Relaxed structures: P-31m Ta2N(10-10) on P63/mcm Ti5Si3(10-10)

3 cells of Ta2N(10-10) on 2 of Ti5Si3(10-10), with [1-210] along [0001]; the film is strained by +0.8% and −3.3% in the plane and +1.1% along its normal. The learned potential PET-MAD placed the film on the substrate, for up to three pairs of terminations. DFT then relaxed up to 6 Å on each side of the interface, with the rest of the substrate held and the rest of the film rigid, and the same atoms of each slab alone.

The interface (27 N, 24 Si, 54 Ta and 40 Ti atoms), relaxed in r2SCAN+rVV10:
145
Lattice="5.1035 0 0 0 14.8799 0 0 0 38.4" pbc="T T F"
Si 1.265 2.916 6.565
Si 3.837 4.53 6.566
Si 1.265 10.356 6.565
Si 3.837 11.97 6.566
Ti 3.82 1.917 6.669
Ti 1.281 5.529 6.668
Ti 3.82 9.357 6.669
Ti 1.281 12.969 6.668
Ti 1.275 0.944 8.148
Ti 3.829 6.496 8.148
Ti 1.275 8.384 8.148
Ti 3.829 13.936 8.148
Ti 0 3.72 8.717
Ti 2.552 3.721 8.709
Ti 0 11.16 8.717
Ti 2.552 11.161 8.709
Si 3.826 1.449 9.099
Si 1.276 5.991 9.098
Si 3.826 8.889 9.099
Si 1.276 13.431 9.098
Si 1.278 2.254 10.474
Si 3.828 5.185 10.475
Si 1.278 9.694 10.474
Si 3.828 12.625 10.475
Ti 0 0 10.866
Ti 2.552 0 10.865
Ti 0 7.44 10.866
Ti 2.552 7.44 10.865
Ti 3.828 2.79 11.383
Ti 1.276 4.65 11.383
Ti 3.828 10.23 11.383
Ti 1.276 12.09 11.383
Si 3.948 0.825 12.993
Ti 1.375 1.914 13.019
Ti 3.726 5.58 12.978
Si 1.117 6.632 13.014
Si 3.731 8.256 12.986
Ti 1.187 9.349 13.026
Ti 3.919 13.036 12.963
Si 1.413 14.081 13.01
Ti 3.983 2.83 14.548
Ti 3.675 10.285 14.509
Ti 1.255 4.769 14.826
Ti 1.322 12.177 14.754
Ti 2.273 7.424 15.095
Ti 0.291 14.848 15.137
Ti 2.832 0.208 15.169
Ti 4.819 7.666 15.189
Si 3.878 12.737 15.434
Si 3.78 5.284 15.462
Si 1.324 2.312 15.6
Si 1.223 9.757 15.62
Si 2.037 13.46 16.923
Si 4.49 1.376 16.963
Ti 3.055 3.424 17.034
Si 0.449 6.104 16.971
Si 3.171 8.787 16.98
Ti 4.553 10.919 17
Ti 2.862 6.261 17.766
Ti 4.711 13.749 17.844
Ti 1.934 0.987 17.947
Ti 0.548 3.671 18.028
Ti 0.578 8.507 18.01
Ti 1.981 11.083 17.998
Ta 4.511 1.234 19.523
N 1.288 9.816 19.534
Ta 2.613 13.456 19.532
N 1.037 14.824 19.463
N 1.277 4.849 19.602
Ta 4.847 6.176 19.57
Ta 3.057 8.674 19.581
Ta 2.994 3.777 19.668
Ta 4.683 11.052 19.659
Ta 2.012 1.185 21.027
Ta 0.229 13.656 21.038
N 3.737 2.413 21.098
Ta 0.384 3.626 21.117
Ta 2.163 6.141 21.057
N 3.851 7.379 21.083
Ta 0.452 8.6 21.083
Ta 2.094 11.067 21.092
N 3.712 12.376 21.066
Ta 4.582 1.21 22.619
Ta 2.906 3.626 22.638
N 1.245 4.919 22.648
Ta 4.649 6.159 22.631
Ta 2.951 8.584 22.639
Ta 4.643 11.155 22.618
Ta 2.854 13.561 22.621
N 1.169 14.828 22.636
N 1.238 9.859 22.667
N 3.766 4.909 24.148
N 3.78 9.872 24.142
N 3.744 14.821 24.138
Ta 2.042 1.208 24.155
Ta 0.358 3.641 24.17
Ta 2.08 6.185 24.164
Ta 0.37 8.603 24.169
Ta 2.084 11.138 24.171
Ta 0.332 13.549 24.163
Ta 4.618 1.183 25.709
N 1.213 2.427 25.709
Ta 2.909 3.669 25.71
Ta 4.618 6.143 25.709
N 1.213 7.387 25.709
Ta 2.909 8.629 25.71
Ta 4.618 11.103 25.709
N 1.213 12.347 25.709
Ta 2.909 13.589 25.71
Ta 2.058 1.208 27.247
Ta 0.365 3.64 27.245
Ta 2.058 6.168 27.247
Ta 0.365 8.6 27.245
Ta 2.058 11.128 27.247
Ta 0.365 13.56 27.245
N 3.764 4.904 27.266
N 3.764 9.864 27.266
N 3.764 14.824 27.266
Ta 4.599 1.214 28.791
Ta 2.926 3.634 28.789
N 1.213 4.906 28.777
Ta 4.599 6.174 28.791
Ta 2.926 8.594 28.789
N 1.213 9.866 28.777
Ta 4.599 11.134 28.791
Ta 2.926 13.554 28.789
N 1.213 14.826 28.777
Ta 2.079 1.187 30.329
Ta 0.349 3.66 30.323
Ta 2.079 6.147 30.329
Ta 0.349 8.62 30.323
Ta 2.079 11.107 30.329
Ta 0.349 13.58 30.323
N 3.767 2.426 30.389
N 3.767 7.386 30.389
N 3.767 12.346 30.389
Ta 4.656 1.017 31.743
Ta 2.876 3.838 31.734
Ta 4.656 5.976 31.743
Ta 2.876 8.798 31.734
Ta 4.656 10.936 31.743
Ta 2.876 13.758 31.734
N 1.209 4.899 31.895
N 1.209 9.859 31.895
N 1.209 14.819 31.895

The strained slab of P-31m Ta2N(10-10) alone (27 N and 54 Ta atoms), relaxed in r2SCAN+rVV10:
81
Lattice="5.1035 0 0 0 14.8799 0 0 0 25.6" pbc="T T F"
N 1.21 4.929 6.614
N 1.21 9.889 6.614
N 1.21 14.849 6.614
Ta 4.685 1.062 6.783
Ta 2.839 3.836 6.783
Ta 4.684 6.022 6.783
Ta 2.839 8.796 6.783
Ta 4.684 10.982 6.783
Ta 2.839 13.756 6.783
N 3.762 2.449 8.107
N 3.762 7.409 8.107
N 3.762 12.369 8.107
Ta 2.064 1.208 8.158
Ta 0.356 3.689 8.159
Ta 2.064 6.169 8.158
Ta 0.356 8.649 8.159
Ta 2.064 11.129 8.158
Ta 0.357 13.609 8.159
Ta 4.605 1.233 9.697
Ta 2.919 3.666 9.697
N 1.21 4.929 9.748
Ta 4.605 6.193 9.697
Ta 2.919 8.626 9.697
N 1.21 9.889 9.748
Ta 4.605 11.153 9.697
Ta 2.919 13.586 9.697
N 1.21 14.849 9.748
N 3.762 4.929 11.24
N 3.762 9.889 11.24
N 3.762 14.849 11.24
Ta 2.061 1.239 11.252
Ta 0.359 3.66 11.252
Ta 2.062 6.199 11.252
Ta 0.359 8.62 11.252
Ta 2.062 11.159 11.252
Ta 0.359 13.58 11.251
Ta 4.617 1.206 12.799
N 1.211 2.45 12.799
Ta 2.907 3.692 12.8
Ta 4.617 6.167 12.799
N 1.211 7.411 12.799
Ta 2.907 8.652 12.8
Ta 4.617 11.127 12.799
N 1.211 12.371 12.799
Ta 2.907 13.612 12.8
Ta 2.056 1.231 14.337
Ta 0.364 3.664 14.335
Ta 2.056 6.191 14.337
Ta 0.364 8.624 14.335
Ta 2.056 11.151 14.337
Ta 0.364 13.584 14.335
N 3.762 4.927 14.356
N 3.762 9.887 14.356
N 3.762 14.847 14.356
Ta 4.598 1.238 15.881
Ta 2.924 3.657 15.879
N 1.211 4.929 15.867
Ta 4.598 6.198 15.881
Ta 2.924 8.617 15.879
N 1.211 9.889 15.867
Ta 4.598 11.158 15.881
Ta 2.924 13.577 15.879
N 1.211 14.849 15.867
Ta 2.078 1.21 17.419
Ta 0.348 3.683 17.413
Ta 2.078 6.171 17.419
Ta 0.348 8.643 17.413
Ta 2.078 11.131 17.419
Ta 0.348 13.603 17.413
N 3.766 2.449 17.479
N 3.766 7.409 17.479
N 3.766 12.369 17.479
Ta 4.654 1.04 18.833
Ta 2.874 3.861 18.824
Ta 4.654 6 18.833
Ta 2.874 8.821 18.824
Ta 4.654 10.96 18.833
Ta 2.874 13.781 18.824
N 1.208 4.922 18.985
N 1.208 9.882 18.985
N 1.208 14.842 18.985

The interface (27 N, 24 Si, 54 Ta and 40 Ti atoms), relaxed in r2SCAN+rVV10:
145
Lattice="5.1035 0 0 0 14.8799 0 0 0 40.32" pbc="T T F"
Si 1.276 2.251 7.372
Si 3.826 5.204 7.371
Si 1.276 9.691 7.372
Si 3.826 12.644 7.371
Ti 0 0.006 7.74
Ti 2.55 0.009 7.742
Ti 0 7.446 7.74
Ti 2.55 7.449 7.742
Ti 3.833 2.777 8.229
Ti 1.278 4.681 8.214
Ti 3.833 10.217 8.229
Ti 1.278 12.121 8.214
Si 3.83 0.818 9.874
Ti 1.277 1.898 9.909
Ti 3.825 5.544 9.909
Si 1.274 6.625 9.872
Si 3.83 8.258 9.874
Ti 1.277 9.338 9.909
Ti 3.825 12.984 9.909
Si 1.274 14.065 9.872
Ti 3.826 2.793 11.489
Ti 1.274 4.647 11.487
Ti 3.826 10.233 11.489
Ti 1.274 12.087 11.487
Ti 0.001 0 12.017
Ti 2.552 0.001 12.016
Ti 0.001 7.44 12.017
Ti 2.552 7.441 12.016
Si 1.276 2.261 12.398
Si 3.828 5.179 12.398
Si 1.276 9.701 12.398
Si 3.828 12.619 12.398
Si 3.828 1.459 13.787
Si 1.276 5.981 13.787
Si 3.828 8.899 13.787
Si 1.276 13.421 13.787
Ti 2.526 3.712 14.168
Ti 5.082 3.717 14.197
Ti 0.013 11.168 14.16
Ti 2.572 11.171 14.192
Ti 1.272 0.925 14.692
Ti 3.816 6.522 14.713
Ti 1.284 8.388 14.699
Ti 3.844 13.946 14.693
Ti 3.788 1.857 16.247
Si 3.708 4.522 16.299
Ti 1.191 5.588 16.313
Ti 3.857 9.294 16.27
Si 1.273 10.409 16.318
Si 3.944 11.98 16.343
Ti 1.357 13.074 16.335
Si 1.252 2.87 16.36
Ti 1.227 8.341 17.75
Ti 3.787 6.447 17.934
Ti 3.869 13.86 18.086
Ti 4.991 3.846 18.386
Ti 2.603 11.276 18.441
Ti 1.2 1.152 18.457
Ti 2.491 3.712 18.491
Ti 0.085 10.972 18.579
Si 3.776 1.476 18.653
Si 3.683 8.85 18.709
Si 1.272 6.035 18.893
Si 1.278 13.539 18.86
N 1.292 11.224 20.559
Ta 2.954 0.139 20.691
N 1.286 1.3 20.685
Ta 4.743 7.47 20.677
Ta 4.775 2.515 20.772
Ta 3.084 5.215 20.751
N 1.355 6.325 20.795
Ta 2.961 10.072 20.821
Ta 4.686 12.446 20.76
Ta 0.438 0.121 22.244
Ta 2.182 2.584 22.202
N 3.875 3.84 22.199
Ta 0.503 5.034 22.24
N 3.886 8.752 22.198
Ta 0.462 10.029 22.223
Ta 2.115 12.492 22.208
N 3.832 13.755 22.17
Ta 2.164 7.561 22.271
Ta 2.992 0.06 23.764
N 1.308 1.345 23.794
Ta 4.713 2.614 23.773
Ta 3.018 5.025 23.784
N 1.321 6.302 23.805
Ta 4.724 7.575 23.772
Ta 3.005 9.991 23.779
N 1.298 11.265 23.795
Ta 4.702 12.542 23.763
Ta 0.445 0.075 25.316
N 3.855 1.341 25.291
Ta 2.158 2.607 25.309
Ta 0.457 5.041 25.317
N 3.865 6.306 25.301
Ta 2.171 7.569 25.327
Ta 0.451 9.999 25.313
N 3.857 11.27 25.293
Ta 2.158 12.533 25.311
Ta 3.004 0.107 26.858
Ta 4.713 2.581 26.856
N 1.308 3.825 26.856
Ta 3.004 5.067 26.858
Ta 4.713 7.541 26.856
N 1.308 8.785 26.856
Ta 3.004 10.027 26.858
Ta 4.713 12.501 26.856
N 1.308 13.745 26.856
Ta 0.461 0.079 28.392
N 3.859 1.342 28.413
Ta 2.153 2.606 28.394
Ta 0.461 5.039 28.392
N 3.859 6.302 28.413
Ta 2.153 7.566 28.394
Ta 0.461 9.998 28.392
N 3.859 11.262 28.413
Ta 2.153 12.526 28.394
Ta 3.021 0.072 29.936
N 1.308 1.344 29.924
Ta 4.694 2.613 29.939
Ta 3.021 5.032 29.936
N 1.308 6.304 29.924
Ta 4.694 7.573 29.939
Ta 3.021 9.992 29.936
N 1.308 11.264 29.924
Ta 4.694 12.533 29.939
Ta 0.444 0.098 31.471
Ta 2.174 2.585 31.477
N 3.862 3.824 31.537
Ta 0.444 5.058 31.471
Ta 2.174 7.545 31.477
N 3.862 8.784 31.537
Ta 0.444 10.018 31.471
Ta 2.174 12.505 31.477
N 3.862 13.744 31.537
Ta 2.971 0.276 32.881
Ta 4.751 2.415 32.89
Ta 2.971 5.236 32.881
Ta 4.751 7.375 32.89
Ta 2.971 10.196 32.881
Ta 4.751 12.335 32.89
N 1.304 1.337 33.043
N 1.304 6.297 33.043
N 1.304 11.257 33.043

The interface (27 N, 24 Si, 54 Ta and 40 Ti atoms), relaxed in r2SCAN+rVV10:
145
Lattice="5.1035 0 0 0 14.8799 0 0 0 38.4" pbc="T T F"
Ti 1.276 1.011 6.627
Ti 3.826 6.434 6.627
Ti 1.276 8.451 6.627
Ti 3.826 13.874 6.627
Ti 0.002 3.72 7.055
Ti 2.549 3.722 7.052
Ti 0.002 11.16 7.055
Ti 2.549 11.162 7.052
Si 3.829 1.453 7.271
Si 1.275 5.988 7.275
Si 3.829 8.893 7.271
Si 1.275 13.428 7.275
Si 1.278 2.285 8.817
Si 3.829 5.155 8.816
Si 1.278 9.725 8.817
Si 3.829 12.595 8.816
Ti 0 0.001 9.114
Ti 2.552 0 9.113
Ti 0 7.441 9.114
Ti 2.552 7.44 9.113
Ti 3.828 2.781 9.698
Ti 1.276 4.658 9.698
Ti 3.828 10.221 9.698
Ti 1.276 12.098 9.698
Si 3.828 0.802 11.285
Ti 1.276 1.86 11.285
Ti 3.828 5.58 11.285
Si 1.276 6.638 11.285
Si 3.828 8.242 11.285
Ti 1.276 9.3 11.285
Ti 3.828 13.02 11.285
Si 1.276 14.078 11.285
Ti 3.824 2.847 12.796
Ti 1.257 4.668 12.89
Ti 3.788 10.204 12.932
Ti 1.318 12.084 12.89
Ti 5.09 0.002 13.388
Ti 0.025 7.405 13.429
Ti 2.522 14.814 13.413
Ti 2.582 7.508 13.474
Si 1.294 2.271 13.756
Si 3.763 5.201 13.802
Si 1.157 9.708 13.845
Si 3.934 12.596 13.83
Si 3.764 1.517 15.014
Si 1.345 5.988 15.225
Si 1.14 13.399 15.245
Si 4.019 8.887 15.296
Ti 5.094 3.737 15.482
Ti 2.55 11.158 15.482
Ti 2.523 3.712 15.626
Ti 0.016 11.139 15.922
Ti 1.167 0.942 15.955
Ti 3.721 14.079 16.019
Ti 1.526 8.387 16.136
Ti 3.914 6.468 16.159
Ti 3.476 1.71 17.447
Si 3.997 4.378 17.613
Si 3.367 12.25 17.568
Si 0.956 2.749 17.657
Ti 1.542 5.714 17.822
Si 1.7 10.421 17.843
Ti 4.702 8.662 17.906
Ti 0.797 13.366 17.927
Ta 2.488 8.347 19.383
N 0.911 9.677 19.439
Ta 4.399 6.048 19.527
Ta 4.45 11.01 19.459
N 1.225 14.634 19.498
Ta 4.797 1.136 19.566
Ta 2.608 3.518 19.562
N 1.004 4.858 19.601
Ta 3.049 13.711 19.563
Ta 1.923 10.981 20.945
Ta 2.056 1.018 21.027
N 3.681 2.324 21.015
N 3.526 7.294 21.026
Ta 0.094 8.516 20.994
N 3.631 12.24 20.983
Ta 0.334 13.413 21.032
Ta 0.159 3.644 21.082
Ta 1.867 6.05 21.062
Ta 2.72 8.514 22.546
Ta 4.463 11.02 22.537
Ta 4.525 1.101 22.583
Ta 2.739 3.513 22.602
N 1.039 4.815 22.636
Ta 4.433 6.096 22.599
N 1.038 9.765 22.558
Ta 2.796 13.417 22.576
N 1.117 14.718 22.599
Ta 1.941 1.109 24.12
Ta 0.194 3.53 24.132
N 3.604 4.798 24.1
Ta 1.905 6.066 24.127
Ta 0.192 8.492 24.096
N 3.604 9.764 24.079
Ta 1.911 11.033 24.087
Ta 0.223 13.458 24.116
N 3.63 14.719 24.087
Ta 4.468 1.078 25.656
N 1.063 2.322 25.656
Ta 2.759 3.564 25.657
Ta 4.468 6.038 25.656
N 1.063 7.282 25.656
Ta 2.759 8.524 25.657
Ta 4.468 10.998 25.656
N 1.063 12.242 25.656
Ta 2.759 13.484 25.657
Ta 1.908 1.103 27.194
Ta 0.215 3.535 27.192
N 3.614 4.799 27.213
Ta 1.908 6.063 27.194
Ta 0.215 8.495 27.192
N 3.614 9.759 27.213
Ta 1.908 11.023 27.194
Ta 0.215 13.455 27.192
N 3.614 14.719 27.213
Ta 4.449 1.109 28.738
Ta 2.776 3.529 28.735
N 1.063 4.801 28.724
Ta 4.449 6.069 28.738
Ta 2.776 8.489 28.735
N 1.063 9.761 28.724
Ta 4.449 11.029 28.738
Ta 2.776 13.449 28.735
N 1.063 14.721 28.724
Ta 1.929 1.082 30.276
N 3.617 2.321 30.336
Ta 0.199 3.555 30.27
Ta 1.929 6.042 30.276
N 3.617 7.281 30.336
Ta 0.199 8.515 30.27
Ta 1.929 11.002 30.276
N 3.617 12.241 30.336
Ta 0.199 13.475 30.27
Ta 4.506 0.911 31.69
Ta 2.726 3.733 31.681
Ta 4.506 5.871 31.69
Ta 2.726 8.693 31.681
Ta 4.506 10.831 31.69
Ta 2.726 13.652 31.681
N 1.059 4.794 31.842
N 1.059 9.754 31.842
N 1.059 14.713 31.842
